Relaxed structures: P63/mmc PtSb(10-10) on P42/mnm SnO2(100)

2 cells of PtSb(10-10) on 3 of SnO2(100), with [0001] along [01-1]; the film is strained by +4.4% and −4.7% in the plane and +0.5% along its normal. The learned potential PET-MAD placed the film on the substrate, for up to three pairs of terminations. DFT then relaxed up to 6 Å on each side of the interface, with the rest of the substrate held and the rest of the film rigid, and the same atoms of each slab alone.

The interface (48 O, 16 Pt, 16 Sb and 24 Sn atoms), relaxed in r2SCAN+rVV10:
104
Lattice="3.2048 4.7519 0 -6.4097 4.7519 0 0 0 48" pbc="T T F"
O -0.001 1.725 7.169
O -3.206 6.477 7.169
O -0.001 6.477 7.169
Sn -1.603 2.321 8.203
Sn -4.808 7.073 8.203
Sn -1.603 7.073 8.203
O -3.205 3.425 9.062
O 0 3.425 9.062
O -3.205 8.177 9.062
O -4.809 5.725 9.72
O -1.604 5.725 9.72
O 1.601 5.725 9.72
Sn -0.001 0.005 10.605
Sn -3.206 4.757 10.605
Sn -0.001 4.757 10.605
O -4.809 3.822 11.512
O -1.604 3.822 11.512
O 1.601 3.822 11.512
O 0 1.451 12.064
O -3.205 6.203 12.064
O 0 6.203 12.064
Sn -1.602 2.376 12.977
Sn 1.602 2.376 12.977
Sn -1.602 7.128 12.977
O -3.205 3.299 13.9
O 0 3.3 13.9
O -3.205 8.052 13.9
O -4.807 5.676 14.429
O -1.602 5.676 14.429
O 1.602 5.676 14.429
Sn 0 0 15.353
Sn -3.205 4.752 15.353
Sn 0 4.752 15.353
O -4.807 3.828 16.276
O -1.602 3.828 16.276
O 1.602 3.828 16.276
O 0 1.452 16.805
O -3.205 6.204 16.805
O 0 6.204 16.805
Sn -1.602 2.376 17.729
Sn 1.602 2.376 17.729
Sn -1.602 7.128 17.729
O -3.205 3.299 18.652
O 0 3.3 18.652
O -3.205 8.052 18.652
O -4.807 5.676 19.181
O -1.602 5.676 19.181
O 1.602 5.676 19.181
Sn 0 0 20.105
Sn -3.205 4.752 20.105
Sn 0 4.752 20.105
O -4.804 3.838 21.045
O -1.608 3.827 21.007
O 1.603 3.807 21.004
O -0.023 1.441 21.554
O -3.179 6.178 21.587
O -0.011 6.189 21.608
Sn -4.812 7.08 22.443
Sn -1.614 2.417 22.466
Sn -1.598 7.16 22.522
O 0.02 3.363 23.296
O -3.192 3.373 23.445
O -3.25 8.061 23.367
O -4.878 5.772 24.028
O 1.653 5.828 23.996
O -1.596 5.782 24.064
Sn 0.049 4.761 24.708
Sn -3.226 9.402 24.874
Sn -3.27 4.761 25.005
O -4.904 3.849 25.852
O -1.433 3.918 25.857
O 1.533 4.125 25.909
Sb -3.824 6.144 27.64
Sb -0.839 3.728 27.851
Pt 0.16 1.398 28.886
Pt 1.665 3.78 28.9
Pt -3.156 3.785 29.022
Pt -1.527 6.161 29.001
Sb 0.933 6.13 30.044
Sb -2.376 8.54 30.041
Sb 0.866 2.628 31.245
Sb -2.339 4.997 31.314
Pt -1.538 2.606 32.464
Pt -4.756 4.995 32.456
Pt 0.078 5.011 32.469
Pt -3.144 7.388 32.454
Sb 2.468 5.001 33.694
Sb -0.737 7.377 33.694
Sb -0.737 3.813 34.822
Sb -3.942 6.189 34.822
Pt 0.068 1.443 36.058
Pt -3.137 3.819 36.058
Pt 1.662 3.81 36.057
Pt -1.543 6.185 36.057
Sb 0.866 6.189 37.258
Sb -2.339 8.565 37.258
Sb 0.865 2.626 38.466
Sb -2.34 5.002 38.466
Pt -1.573 2.619 39.556
Pt -4.777 4.995 39.556
Pt 0.094 5.006 39.553
Pt -3.111 7.382 39.553
Sb 2.469 5.001 40.839
Sb -0.736 7.377 40.839

The strained slab of P63/mmc PtSb(10-10) alone (16 Pt and 16 Sb atoms), relaxed in r2SCAN+rVV10:
32
Lattice="3.2048 4.7519 0 -6.4097 4.7519 0 0 0 26.88" pbc="T T F"
Sb -0.749 3.827 6.905
Sb -3.954 6.203 6.905
Pt 0.084 1.455 8.152
Pt -3.12 3.83 8.152
Pt 1.622 3.823 8.152
Pt -1.583 6.199 8.152
Sb 0.853 6.203 9.206
Sb -2.352 8.579 9.206
Sb 0.853 2.639 10.477
Sb -2.352 5.015 10.478
Pt -1.567 2.63 11.635
Pt -4.772 5.006 11.636
Pt 0.069 5.025 11.635
Pt -3.135 7.401 11.635
Sb 2.456 5.016 12.878
Sb -0.749 7.392 12.878
Sb -0.75 3.828 14.006
Sb -3.954 6.204 14.006
Pt 0.056 1.458 15.242
Pt -3.149 3.834 15.242
Pt 1.649 3.824 15.241
Pt -1.556 6.2 15.241
Sb 0.854 6.204 16.441
Sb -2.351 8.579 16.441
Sb 0.852 2.64 17.65
Sb -2.352 5.016 17.65
Pt -1.585 2.634 18.74
Pt -4.79 5.01 18.74
Pt 0.082 5.021 18.736
Pt -3.123 7.397 18.736
Sb 2.457 5.016 20.023
Sb -0.748 7.392 20.023
